Relaxed crystal structures

La12Ni6Au (Im-3), relaxed in r2SCAN:
{"group": "Im-3", "cell": {"a": 10.099}, "sites": [["La", "24g", 0, 0.1823, 0.3067], ["Ni", "12e", 0.1278, 0, 0.5], ["Au", "2a", 0, 0, 0]]}

Pr12Ni6Ge (Im-3), relaxed in r2SCAN:
{"group": "Im-3", "cell": {"a": 10.061}, "sites": [["Pr", "24g", 0, 0.1855, 0.3053], ["Ni", "12e", 0.1205, 0, 0.5], ["Ge", "2a", 0, 0, 0]]}

La12Ni6Ge (Im-3), relaxed in r2SCAN:
{"group": "Im-3", "cell": {"a": 10.149}, "sites": [["La", "24g", 0, 0.1792, 0.3093], ["Ni", "12e", 0.1265, 0, 0.5], ["Ge", "2a", 0, 0, 0]]}

Y12Ni6Ge (Im-3), relaxed in r2SCAN:
{"group": "Im-3", "cell": {"a": 9.668}, "sites": [["Y", "24g", 0, 0.1882, 0.3023], ["Ni", "12e", 0.1217, 0, 0.5], ["Ge", "2a", 0, 0, 0]]}
